Relaxed surfaces of O2NaAgTh2Sb2 (P-4m2)

Miller indices refer to the conventional cell with roughly a = 4.2 Å, c = 9.6 Å. A slab's termination, or an adsorbate's site, needn't be the most stable one. Unless it was free, the lattice is the bulk crystal's, which may come from another functional.

A (112) slab (5 Ag, 5 Na, 10 O, 10 Sb and 10 Th atoms), relaxed in r2SCAN:
40
Lattice="5.8825 0 0 0 11.4782 0 0 0 26.9485" pbc="T T F"
Na 2.612 4.449 7.621
Sb 4.481 6.923 8.048
Sb 4.475 1.801 8.099
Th 1.524 0.209 8.236
O 0.229 9.965 8.605
O 2.841 9.977 8.611
Ag 5.413 4.433 8.668
Th 1.534 8.038 9.096
Th 4.48 10.114 10.214
Ag 2.807 2.649 10.279
Sb 1.588 5.128 10.675
Na 5.689 2.644 10.872
O 0.117 8.366 10.968
O 2.985 8.388 10.982
Sb 1.503 0.241 11.251
Th 4.495 6.557 11.544
Th 1.553 8.781 12.897
Sb 4.513 3.769 13.349
Ag 0.031 1.217 13.474
Na 3.061 1.217 13.474
O 0.118 6.956 13.474
O 3.022 6.956 13.474
Sb 4.513 10.143 13.6
Th 1.553 5.131 14.052
Th 4.495 7.355 15.405
Sb 1.503 2.193 15.697
O 0.117 5.546 15.98
O 2.985 5.524 15.967
Na 5.689 11.268 16.076
Sb 1.588 8.784 16.274
Th 4.48 3.799 16.734
Ag 2.807 11.264 16.67
Th 1.534 5.874 17.852
O 0.229 3.947 18.343
O 2.841 3.936 18.337
Ag 5.413 9.479 18.281
Th 1.524 2.225 18.712
Sb 4.475 0.633 18.849
Sb 4.481 6.99 18.9
Na 2.612 9.463 19.328

A (001) slab (4 Ag, 4 Na, 8 O, 8 Sb and 8 Th atoms), relaxed in r2SCAN:
32
Lattice="5.8825 0 0 0 5.8825 0 0 0 35.3326" pbc="T T F"
Na 3.809 1.968 7.89
Ag 0.103 5.678 8.421
Sb 1.442 1.576 9.787
Sb 4.205 4.338 9.786
Th 1.365 4.416 11.434
Th 4.349 1.433 11.464
O 2.865 2.917 12.696
O 5.805 2.921 12.709
O 2.861 5.86 12.709
O 5.803 5.861 12.717
Th 1.399 1.459 13.973
Th 4.323 4.383 13.973
Sb 4.336 1.447 15.554
Sb 1.389 4.394 15.556
Ag 2.86 2.926 17.627
Na 5.8 2.922 17.635
Na 2.859 5.867 17.635
Ag 5.801 5.862 17.644
Sb 1.395 1.46 19.717
Sb 4.33 4.396 19.715
Th 4.341 1.449 21.298
Th 1.382 4.408 21.299
O 2.861 2.929 22.555
O 5.802 2.93 22.563
O 2.864 5.87 22.563
O 5.806 5.874 22.575
Th 1.408 1.475 23.808
Th 4.307 4.374 23.838
Sb 4.384 1.332 25.489
Sb 1.265 4.452 25.484
Ag 3.054 3.123 26.852
Na 0.88 0.944 27.379

A (102) slab (4 Ag, 4 Na, 8 O, 8 Sb and 8 Th atoms), relaxed in r2SCAN with the first 16 atoms held:
32
Lattice="4.1595 0 0 0 12.8978 0 0 0 26.7453" pbc="T T F"
Ag 0 3.766 10.989
O 0 10.215 10.989
Sb 0 0.835 11.236
Th 0 7.905 11.76
Th 2.08 11.184 11.806
Sb 2.08 5.355 12.33
Na 2.08 2.425 12.578
O 2.08 8.873 12.578
Ag 0 1.083 14.167
O 0 7.532 14.167
Sb 0 11.05 14.415
Th 0 5.222 14.939
Th 2.08 8.501 14.985
Sb 2.08 2.672 15.509
O 2.08 6.191 15.757
Na 2.08 12.639 15.757
Sb 0 3.452 8.037
Ag 0 6.347 7.994
O 0 12.766 7.975
Th 2.08 1.048 8.688
Th 0 10.67 8.74
Sb 2.08 8.119 8.872
Na 2.08 5.055 9.349
O 2.08 11.525 9.422
O 0 4.919 17.32
Ag 0 11.498 17.611
Sb 0 8.383 17.787
Th 2.08 5.796 17.996
Th 0 2.517 18.082
Sb 2.08 0.151 18.825
O 2.08 3.727 18.794
Na 2.08 10.059 19.381

A (110) slab (4 Ag, 4 Na, 8 O, 8 Sb and 8 Th atoms), relaxed in r2SCAN with the first 12 atoms held:
32
Lattice="5.8825 0 0 0 9.8563 0 0 0 27.3849" pbc="T T F"
O 0 0 12.222
O 2.941 0 12.222
Ag 0 4.928 12.222
Na 2.941 4.928 12.222
Th 1.471 1.268 13.692
Sb 4.412 2.848 13.692
Sb 1.471 7.008 13.692
Th 4.412 8.588 13.692
O 0 0 15.163
O 2.941 0 15.163
Na 0 4.928 15.163
Ag 2.941 4.928 15.163
Sb 4.433 2.643 7.526
Th 1.499 1.387 8.212
Na 0.328 5.084 8.545
O 0.187 0.072 9.445
O 2.797 0.068 9.449
Ag 3.427 4.449 9.37
Sb 4.47 6.862 10.46
Th 4.424 1.169 10.659
Sb 1.406 2.983 10.782
Th 1.486 8.598 10.814
Th 4.427 1.258 16.571
Sb 4.347 6.873 16.603
Th 1.483 8.688 16.725
Sb 1.529 2.994 16.925
O 3.128 9.784 17.94
O 5.739 9.789 17.936
Ag 0.486 5.407 18.015
Na 3.269 4.772 18.84
Th 4.44 8.47 19.173
Sb 1.492 7.214 19.859
